Relaxed surfaces of PAsB2 (Pna21)

Miller indices refer to the conventional cell with roughly a = 5.7 Å, b = 6.5 Å, c = 5.4 Å. A slab's termination, or an adsorbate's site, needn't be the most stable one. Unless it was free, the lattice is the bulk crystal's, which may come from another functional.

A (100) slab (8 As, 16 B and 8 P atoms), relaxed in r2SCAN+rVV10:
32
Lattice="5.4258 0 0 0 6.5432 0 0 0 23.4176" pbc="T T F"
As 2.719 5.727 6.855
P 2.757 2.456 7.052
B 4.603 5.67 7.325
B 4.554 2.506 7.352
As 0.056 0.82 7.895
B 2.117 0.849 7.944
P 0.045 4.084 7.884
B 2.011 4.057 7.857
P 2.727 0.81 9.828
As 2.726 4.098 9.803
B 4.794 4.144 9.789
B 4.699 0.764 9.877
P 0.018 5.724 10.747
B 1.997 5.782 10.725
B 2.098 2.398 10.803
As 0.023 2.455 10.774
As 2.736 5.727 12.644
B 4.811 5.669 12.614
P 2.731 2.452 12.671
B 4.71 2.51 12.692
B 1.986 4.035 13.541
As 0.013 0.826 13.614
B 2.081 0.872 13.629
P 0.014 4.082 13.589
P 2.758 0.812 15.534
As 2.769 4.092 15.523
B 4.83 4.121 15.474
B 4.724 0.785 15.561
B 1.89 2.399 16.092
B 1.841 5.777 16.065
P 0.044 5.727 16.365
As 0.006 2.455 16.563

A (120) slab (16 As, 32 B and 16 P atoms), relaxed in r2SCAN+rVV10:
64
Lattice="5.4258 0 0 0 13.0796 0 0 0 23.4657" pbc="T T F"
As 0.001 3.278 6.908
As 0.013 6.55 6.925
P 0.046 9.799 7.038
P 0.038 13.067 7.019
B 1.833 13.074 7.303
B 1.887 3.352 7.371
B 1.899 6.549 7.422
B 1.841 9.732 7.354
As 2.771 1.641 7.898
B 4.83 1.583 7.943
P 2.761 4.932 7.934
P 2.755 8.174 7.929
B 4.722 8.225 7.899
As 2.768 11.419 7.888
B 4.825 11.434 7.863
B 4.73 4.914 7.98
P 0.017 1.629 9.821
P 0.013 4.886 9.821
B 1.985 4.894 9.792
B 2.079 8.241 9.836
B 1.988 1.567 9.877
As 0.011 8.173 9.852
As 0.015 11.458 9.853
B 2.082 11.454 9.92
B 4.815 3.256 10.709
P 2.732 0.011 10.784
B 4.71 0.073 10.755
As 2.741 3.252 10.784
As 2.736 6.526 10.787
B 4.811 6.46 10.818
P 2.727 9.825 10.788
B 4.706 9.817 10.863
B 2.098 0.073 12.648
B 1.993 9.796 12.603
As 0.023 0.007 12.679
As 0.028 3.281 12.682
P 0.019 6.522 12.681
B 1.997 6.46 12.711
P 0.014 9.788 12.678
B 2.103 3.277 12.756
B 4.795 8.159 13.546
P 2.726 1.647 13.645
P 2.73 4.904 13.645
B 4.701 4.966 13.589
As 2.728 8.155 13.613
As 2.723 11.44 13.613
B 4.791 11.372 13.63
B 4.697 1.64 13.674
P 0.048 1.601 15.531
B 2.017 1.62 15.486
B 2.117 4.95 15.522
P 0.042 11.439 15.536
As 0.059 4.892 15.567
As 0.056 8.194 15.577
B 2.112 8.178 15.603
B 2.01 11.388 15.566
B 4.612 13.064 16.044
B 4.6 3.181 16.095
B 4.554 9.881 16.112
B 4.545 6.539 16.162
P 2.751 6.546 16.446
P 2.759 9.813 16.428
As 2.726 13.063 16.541
As 2.714 3.256 16.558

A (110) slab (12 As, 24 B and 12 P atoms), relaxed in r2SCAN+rVV10 with the first 16 atoms held:
48
Lattice="5.4258 0 0 0 8.6533 0 0 0 26.0057" pbc="T T F"
As 0.004 1.543 11.234
B 2.081 1.614 11.222
As 2.717 8.332 11.567
B 4.794 8.261 11.579
As 0.004 4.639 12.299
B 2.081 4.617 12.368
P 2.71 2.786 12.66
B 4.691 2.761 12.721
P 5.423 7.709 13.348
B 1.978 7.645 13.365
P 2.71 5.872 13.734
B 4.691 5.935 13.718
P 5.423 2.141 14.422
B 1.978 2.166 14.362
B 4.794 0.31 14.715
As 2.717 0.288 14.784
As 0.01 6.525 6.808
As 2.733 4.545 7.176
B 1.906 6.368 7.33
B 4.636 4.877 7.608
As 0.01 0.962 7.94
P 2.753 7.733 8.346
B 1.903 0.785 8.408
B 4.714 7.723 8.391
B 1.977 3.933 9.048
P 0.014 3.986 9.076
P 2.725 2.175 9.434
B 4.698 2.218 9.421
B 1.972 7.104 10.092
P 5.425 7.093 10.118
B 4.793 5.268 10.441
As 2.72 5.221 10.491
As 0.003 5.262 15.513
B 2.078 5.318 15.504
B 4.782 3.326 15.854
As 2.712 3.391 15.864
As 0.025 8.332 16.611
B 2.086 8.331 16.661
P 2.734 6.514 16.958
B 4.692 6.467 17.019
B 4.557 1.102 17.694
B 1.999 2.715 17.7
P 0.038 2.762 17.68
P 2.758 0.94 17.99
B 1.869 5.602 18.391
B 4.634 4.168 18.668
P 0.052 5.86 18.732
As 2.739 3.989 19.207

A (010) slab (8 As, 16 B and 8 P atoms), relaxed in r2SCAN+rVV10:
32
Lattice="5.4258 0 0 0 5.6627 0 0 0 25.4426" pbc="T T F"
As 0.035 0.402 6.857
P 2.767 2.365 6.981
B 4.58 2.134 7.301
B 1.931 0.701 7.356
As 0.034 3.331 8.627
B 2.086 3.344 8.563
P 2.742 5.179 8.611
B 4.704 5.238 8.656
B 1.987 0.429 10.208
P 0.01 0.454 10.253
As 2.728 2.35 10.267
B 4.801 2.309 10.332
B 4.805 5.143 11.84
P 0.01 3.289 11.9
As 2.729 5.174 11.907
B 1.989 3.254 11.963
As 0.016 0.489 13.536
P 2.723 2.374 13.543
B 4.702 2.409 13.48
B 2.092 0.52 13.603
B 2.088 3.354 15.11
As 0.015 3.313 15.176
P 2.722 5.209 15.189
B 4.7 5.233 15.234
B 1.991 0.425 16.787
P 0.029 0.484 16.831
As 2.746 2.332 16.816
B 4.799 2.318 16.88
B 1.867 3.529 18.142
B 4.644 4.961 18.087
P 0.054 3.298 18.462
As 2.748 5.261 18.585

A (210) slab (16 As, 32 B and 16 P atoms), relaxed in r2SCAN+rVV10 with the first 24 atoms held:
64
Lattice="5.4258 0 0 0 14.259 0 0 0 23.8099" pbc="T T F"
B 4.691 11.033 10.236
P 2.71 11.075 10.186
As 0.004 12.951 10.397
B 2.081 12.909 10.457
As 2.717 2.434 10.808
B 4.794 2.362 10.798
As 0.004 4.312 11.05
B 2.081 4.384 11.061
B 4.794 8.097 11.402
As 2.717 8.055 11.461
B 1.978 9.973 11.623
P 5.423 9.93 11.673
P 2.71 13.696 12.137
B 4.691 13.761 12.14
B 1.978 1.239 12.317
P 5.423 1.305 12.32
B 4.691 5.028 12.834
P 2.71 5.07 12.784
As 0.004 6.946 12.996
B 2.081 6.904 13.055
B 4.794 10.616 13.397
As 2.717 10.688 13.407
As 0.004 12.566 13.649
B 2.081 12.638 13.659
P 2.761 11.432 6.905
P 0.056 13.323 7.096
B 4.564 11.672 7.258
B 1.862 13.014 7.405
P 2.764 2.833 7.563
As 0.03 4.756 7.686
B 4.58 2.972 7.966
B 1.933 4.43 8.146
As 2.712 8.386 8.115
As 0.048 10.295 8.396
B 2.104 10.356 8.437
B 4.605 8.515 8.567
As 2.739 14.098 8.842
B 4.797 14.101 8.787
B 1.98 1.736 9.013
P 0.024 1.666 9.05
P 2.728 5.471 9.534
B 4.693 5.491 9.515
P 0.017 7.275 9.722
B 1.984 7.256 9.7
B 4.798 2.08 14.028
As 2.735 2.067 14.067
B 1.978 3.965 14.245
P 0.019 3.906 14.272
P 2.734 7.715 14.741
B 4.695 7.745 14.762
P 0.017 9.531 14.926
B 1.984 9.506 14.946
B 1.897 0.739 15.294
P 2.758 13.315 15.428
B 4.717 13.296 15.457
As 0.003 0.977 15.693
B 4.633 4.901 15.669
B 1.924 6.417 15.86
As 2.727 4.605 16.116
B 4.644 10.576 16.314
As 0.02 6.6 16.366
B 1.858 12.017 16.5
As 2.745 10.239 16.781
P 0.048 12.172 16.9

A (320) slab (28 As, 56 B and 28 P atoms), relaxed in r2SCAN+rVV10 with the first 64 atoms held:
112
Lattice="5.4258 0 0 0 22.6624 0 0 0 25.3325" pbc="T T F"
B 4.794 0.494 10.13
B 1.978 2.383 10.134
As 2.717 0.459 10.193
P 5.423 2.346 10.188
P 2.71 6.14 10.218
B 4.691 6.206 10.214
B 1.978 7.951 10.19
P 5.423 8.017 10.186
P 2.71 11.811 10.215
As 0.004 13.698 10.21
B 4.794 17.391 10.187
As 2.717 17.463 10.189
As 0.004 19.356 10.214
B 2.081 19.429 10.216
B 4.691 11.774 10.27
B 2.081 13.663 10.274
B 4.794 3.226 11.822
As 2.717 3.298 11.824
As 0.004 5.191 11.849
As 2.717 8.956 11.828
B 4.794 8.991 11.765
P 5.423 10.844 11.823
B 1.978 10.88 11.769
B 4.691 14.703 11.849
B 1.978 16.449 11.825
P 5.423 16.514 11.821
P 2.71 20.308 11.85
As 0.004 22.196 11.845
B 2.081 5.264 11.851
P 2.71 14.638 11.853
B 4.691 20.272 11.904
B 2.081 22.161 11.909
B 4.794 17.489 13.4
B 1.978 19.378 13.404
P 2.71 0.473 13.488
B 4.691 0.538 13.483
B 1.978 2.284 13.46
P 5.423 2.349 13.456
P 2.71 6.143 13.485
B 4.691 6.107 13.539
As 0.004 8.031 13.48
B 2.081 7.996 13.544
B 4.794 11.723 13.457
As 2.717 11.796 13.459
As 0.004 13.689 13.484
B 2.081 13.761 13.486
As 2.717 17.454 13.463
P 5.423 19.341 13.458
B 4.794 3.324 15.035
B 1.978 5.213 15.039
As 2.717 3.289 15.098
P 5.423 5.176 15.093
P 2.71 8.97 15.123
B 4.691 9.036 15.118
B 1.978 10.781 15.095
P 5.423 10.847 15.091
P 2.71 14.641 15.12
As 0.004 16.528 15.115
B 4.794 20.22 15.092
As 2.717 20.293 15.094
As 0.004 22.186 15.119
B 2.081 22.259 15.121
B 4.691 14.604 15.174
B 2.081 16.493 15.179
As 0.026 19.411 6.804
P 2.758 17.469 6.914
B 4.569 17.677 7.289
B 1.92 19.12 7.298
As 2.715 8.9 8.448
As 0.014 5.252 8.467
As 5.423 10.936 8.465
As 2.704 14.567 8.478
P 0.04 16.516 8.505
B 1.997 16.523 8.479
P 2.75 20.319 8.531
B 4.711 20.369 8.531
P 2.75 3.303 8.556
P 0.036 22.17 8.578
B 4.596 14.866 8.831
B 1.833 21.945 8.839
B 4.562 3.51 8.945
B 4.617 9.164 8.917
B 1.901 10.671 8.934
B 1.913 4.955 8.951
B 1.879 7.89 16.423
B 4.609 12.005 16.373
B 4.812 6.091 16.749
B 2.002 13.689 16.703
P 0.018 19.315 16.737
B 4.695 0.42 16.822
P 2.738 0.486 16.776
As 0.025 2.326 16.776
B 2.083 2.329 16.83
As 2.756 6.147 16.789
As 5.413 8.088 16.835
As 2.715 11.741 16.789
P 0.042 13.662 16.762
P 2.733 17.488 16.76
B 4.695 17.521 16.777
B 1.984 19.289 16.756
B 4.619 14.814 18.014
B 1.925 16.328 18.025
B 4.647 20.508 17.996
B 1.868 21.974 18.005
B 4.572 3.566 18.079
B 1.846 4.909 18.075
P 2.766 3.29 18.424
P 0.043 5.196 18.394
P 0.052 22.161 18.392
As 2.722 14.557 18.491
As 0.021 16.575 18.507
As 2.744 20.235 18.488

A (110) slab (24 As, 48 B and 24 P atoms), relaxed in r2SCAN+rVV10:
96
Lattice="5.4258 0 0 0 17.3066 0 0 0 27.0825" pbc="T T F"
As 0.022 15.164 6.798
As 2.746 13.185 7.177
B 1.918 15.007 7.324
B 4.649 13.522 7.607
As 0.019 0.946 7.923
As 0.04 9.609 7.887
P 2.775 7.735 8.349
P 2.766 16.374 8.34
B 1.906 0.769 8.39
B 1.942 9.432 8.426
B 4.727 16.361 8.383
B 4.591 7.992 8.693
P 0.052 3.991 9.099
P 0.029 12.634 9.077
B 1.991 12.591 9.058
P 2.756 2.154 9.401
B 4.723 2.218 9.39
B 1.85 3.819 9.383
P 2.739 10.838 9.44
B 4.705 10.864 9.41
P 0.032 7.075 10.123
B 1.991 7.117 10.058
P 0.013 15.735 10.111
B 1.985 15.753 10.091
B 4.811 5.258 10.422
B 4.806 13.912 10.449
As 2.747 5.248 10.465
As 2.733 13.876 10.497
As 0.011 1.533 11.216
B 2.08 1.606 11.227
As 0.014 10.199 11.228
B 2.088 10.259 11.229
As 2.726 8.32 11.568
B 4.8 8.269 11.579
B 4.813 16.904 11.565
As 2.735 16.98 11.563
As 0.014 4.647 12.299
As 0.018 13.287 12.314
B 2.084 4.623 12.364
B 2.094 13.27 12.373
P 2.726 2.795 12.648
B 4.705 2.762 12.708
P 2.724 11.437 12.667
B 4.704 11.409 12.729
P 0.012 16.359 13.343
B 1.991 7.648 13.364
P 0.011 7.702 13.351
B 1.989 16.295 13.36
P 2.724 5.878 13.732
B 4.704 5.932 13.719
P 2.724 14.528 13.74
B 4.702 14.592 13.722
P 0.011 2.143 14.416
B 1.991 2.171 14.354
P 0.013 10.786 14.434
B 1.992 10.819 14.375
B 4.807 0.311 14.709
B 4.797 8.958 14.719
As 2.731 0.293 14.769
As 2.727 8.933 14.783
As 0.013 5.261 15.514
B 2.087 5.312 15.503
As 0.023 13.907 15.52
B 2.1 13.983 15.517
B 4.801 3.322 15.853
As 2.727 3.381 15.855
As 2.724 12.048 15.866
B 4.792 11.974 15.856
As 0.034 8.333 16.618
As 0.02 17.012 16.586
B 2.093 16.976 16.633
B 2.098 8.323 16.66
P 2.745 6.506 16.959
B 4.704 6.463 17.025
B 4.698 15.134 16.992
P 2.726 15.153 16.971
P 0.026 2.742 17.642
B 1.992 2.716 17.673
B 4.563 9.761 17.699
P 0.044 11.427 17.681
B 2.01 11.363 17.692
P 2.742 0.947 18.006
B 4.704 0.99 18.024
P 2.765 9.59 17.984
B 1.878 5.588 18.389
B 4.655 4.149 18.656
P 0.062 5.845 18.734
B 4.619 12.811 18.693
P 0.053 14.513 18.743
B 2.014 14.526 18.699
As 2.753 3.972 19.195
As 2.732 12.634 19.159
B 1.936 0.059 19.476
B 4.631 15.88 19.759
As 0.033 0.396 19.906
As 2.735 15.723 20.284

A (210) slab (32 As, 64 B and 32 P atoms), relaxed in r2SCAN+rVV10:
128
Lattice="5.4258 0 0 0 28.518 0 0 0 24.4573" pbc="T T F"
P 2.774 25.689 6.884
P 0.07 27.581 7.083
B 4.578 25.929 7.237
B 1.878 27.273 7.385
P 2.778 2.844 7.551
P 2.769 17.079 7.57
As 0.044 4.77 7.673
As 0.041 19.01 7.689
B 4.594 2.985 7.954
B 4.579 17.235 7.977
B 1.945 4.438 8.139
As 2.746 8.41 8.087
As 2.728 22.626 8.098
B 1.941 18.671 8.162
As 0.027 10.407 8.339
As 0.061 24.549 8.374
B 2.117 24.599 8.404
B 4.649 8.595 8.598
B 4.618 22.767 8.561
B 1.932 10.106 8.792
As 2.729 14.02 8.774
As 2.753 28.363 8.818
B 4.811 28.372 8.767
P 0.037 1.678 9.038
B 1.994 1.743 8.999
B 2.011 15.958 9.015
P 0.052 15.95 9.061
B 4.621 14.265 9.185
P 2.741 5.475 9.529
B 4.706 5.512 9.5
B 4.702 19.742 9.522
P 2.736 19.712 9.553
P 0.031 7.297 9.719
B 1.992 7.261 9.687
P 0.025 21.528 9.726
B 1.993 21.502 9.69
P 2.732 25.322 10.144
B 4.704 11.039 10.213
P 2.744 11.091 10.199
B 4.705 25.308 10.213
As 0.035 12.935 10.407
B 2.1 12.918 10.439
As 0.023 27.226 10.377
B 2.096 27.164 10.426
As 2.732 2.438 10.799
B 4.807 2.374 10.791
B 4.796 16.642 10.838
As 2.728 16.679 10.821
As 0.018 4.325 11.028
B 2.091 4.387 11.066
As 0.017 18.584 11.067
B 2.091 18.627 11.092
As 2.731 8.054 11.447
B 4.803 8.094 11.417
As 2.729 22.313 11.439
B 4.801 22.346 11.414
B 1.991 9.965 11.641
P 0.019 24.186 11.642
B 1.999 24.233 11.597
P 0.015 9.93 11.661
P 2.731 13.694 12.141
P 2.734 27.958 12.114
B 4.713 28.021 12.124
B 4.705 13.759 12.166
B 1.992 1.241 12.292
P 0.018 1.306 12.316
B 2 15.497 12.333
P 0.021 15.56 12.343
B 4.704 5.035 12.816
P 2.728 5.07 12.797
P 2.732 19.332 12.816
B 4.712 19.286 12.86
As 0.018 6.946 13.01
B 2.09 6.906 13.04
As 0.016 21.206 13.019
B 2.088 21.172 13.044
B 4.804 10.613 13.391
As 2.731 10.675 13.429
As 2.73 24.934 13.39
B 4.804 24.891 13.365
As 0.015 26.84 13.636
B 2.083 26.877 13.619
As 0.019 12.562 13.659
B 2.094 12.627 13.666
B 4.813 2.082 14.019
B 4.809 16.354 14.031
As 2.748 2.065 14.051
As 2.736 16.292 14.081
B 1.991 3.962 14.245
B 1.992 18.211 14.244
P 0.031 3.909 14.258
P 0.019 18.197 14.314
P 2.743 7.703 14.738
P 2.737 21.99 14.732
B 4.705 7.739 14.771
B 4.706 22.017 14.768
P 0.028 9.525 14.928
P 0.023 23.807 14.904
B 1.989 23.776 14.935
B 1.993 9.489 14.958
B 1.908 0.735 15.272
P 2.75 13.322 15.419
P 2.765 27.569 15.396
B 4.724 27.56 15.442
B 4.707 13.257 15.458
As 0.04 15.155 15.64
As 0.016 0.981 15.684
B 4.645 4.895 15.665
B 2.098 15.146 15.69
B 1.936 6.406 15.859
B 1.905 20.751 15.896
As 2.74 4.594 16.118
B 4.83 18.919 16.054
As 2.774 18.97 16.083
B 4.658 10.563 16.319
B 4.654 24.848 16.296
As 0.033 6.59 16.371
As 0.015 20.892 16.359
B 1.881 12.015 16.503
B 1.866 26.283 16.481
As 2.757 10.231 16.785
As 2.754 24.508 16.769
P 0.065 12.157 16.906
P 0.057 26.44 16.888
B 4.59 16.245 17.073
B 1.865 17.59 17.22
P 2.783 15.937 17.374
P 0.061 17.829 17.573
